Relaxed point defects in Mn7Al5Ni8 (P4/mmm)

Each is one defect in a periodic cell, named by the atoms that it adds and removes. Nearby atoms may have rearranged, and its site needn't be the most stable one. Unless it was free, the lattice is the bulk crystal's, which may come from another functional.

One Mn vacancy (Al25Mn34Ni40, net moment 79.6 μB), relaxed in r2SCAN:
99
Lattice="-4.0899 -8.1798 0 -8.1798 4.0899 0 -4.0899 0 -14.9264" pbc="T T T"
Mn -12.27 -4.089 -14.924
Mn -8.18 -0.003 -14.922
Al -10.225 2.043 -14.923
Ni -8.179 -6.133 -13.481
Ni -14.314 -4.09 -13.478
Ni -10.225 -4.088 -13.479
Ni -6.135 -4.089 -13.478
Ni -12.274 -2.043 -13.475
Ni -8.18 -2.05 -13.474
Ni -10.225 -0.001 -13.474
Ni -6.135 -0.002 -13.478
Ni -12.268 2.048 -13.475
Ni -8.176 2.044 -13.478
Al -10.22 -6.136 -12.061
Al -12.269 -4.089 -12.076
Al -8.18 -4.094 -12.081
Al -14.318 -2.044 -12.061
Al -10.232 -2.049 -12.054
Al -6.134 -2.045 -12.056
Al -12.273 0.008 -12.075
Al -8.176 -0.008 -12.074
Al -4.089 0.004 -12.082
Al -10.217 2.049 -12.054
Ni -8.179 -6.134 -10.677
Ni -14.321 -4.08 -10.669
Ni -10.217 -4.1 -10.669
Ni -6.145 -4.096 -10.67
Ni -8.18 -2.067 -10.667
Ni -12.289 -2.043 -10.668
Ni -4.088 -2.024 -10.667
Ni -10.225 0 -10.679
Ni -6.124 0.006 -10.668
Ni -8.159 2.043 -10.671
Mn -12.269 -4.09 -9.177
Mn -10.225 -2.048 -9.169
Mn -6.134 -2.045 -9.162
Mn -12.272 0.001 -9.179
Mn -8.177 -0.001 -9.179
Mn -10.222 2.048 -9.169
Mn -10.177 -6.136 -9.099
Mn -6.181 -6.133 -9.099
Mn -8.18 -4.134 -9.106
Mn -4.088 0.045 -9.107
Mn -6.081 -4.055 -7.461
Mn -10.267 -4.041 -7.462
Mn -12.274 -2.043 -7.465
Mn -8.184 -2.048 -7.463
Mn -4.086 -2.042 -7.463
Mn -10.225 0 -7.463
Mn -6.189 -0.035 -7.465
Mn -8.176 2.043 -7.462
Mn -10.183 4.041 -7.465
Mn -6.182 -6.134 -5.827
Mn -8.182 -4.134 -5.82
Mn -10.228 -2.048 -5.758
Mn -6.136 -2.045 -5.764
Mn -4.089 0.044 -5.821
Mn -10.224 2.048 -5.758
Mn -6.088 2.043 -5.827
Mn -12.271 -4.09 -5.75
Mn -4.093 -4.089 -5.747
Mn -8.177 -0.001 -5.748
Ni -10.218 -4.1 -4.258
Ni -6.146 -4.096 -4.258
Ni -8.181 -2.066 -4.259
Ni -12.291 -2.043 -4.255
Ni -4.09 -2.023 -4.26
Ni -6.124 0.006 -4.257
Ni -2.053 0.01 -4.257
Ni -8.16 2.043 -4.258
Ni -8.18 -6.135 -4.25
Ni -10.225 0 -4.247
Al -6.139 -6.133 -2.865
Al -12.27 -4.09 -2.85
Al -4.094 -4.082 -2.852
Al -10.232 -2.049 -2.872
Al -6.136 -2.045 -2.871
Al -2.038 -2.041 -2.873
Al -8.176 -0.008 -2.852
Al -6.131 2.044 -2.865
Al -8.181 -4.094 -2.845
Al -4.089 0.004 -2.845
Ni -8.182 -2.048 -1.451
Ni -4.089 -2.04 -1.452
Ni -10.224 0.001 -1.452
Ni -8.176 2.043 -1.452
Ni -8.18 -6.136 -1.446
Ni -4.094 -6.134 -1.449
Ni -10.225 -4.09 -1.449
Ni -6.135 -4.088 -1.449
Ni -6.135 -0.001 -1.448
Ni -2.045 -0.002 -1.448
Al -6.135 -6.135 0
Mn -4.09 -4.087 -0.005
Al -10.225 -2.043 -0.003
Al -6.136 -2.044 0.001
Al -2.044 -2.046 -0.001
Mn -8.18 0 0
Mn -8.179 4.089 -0.002
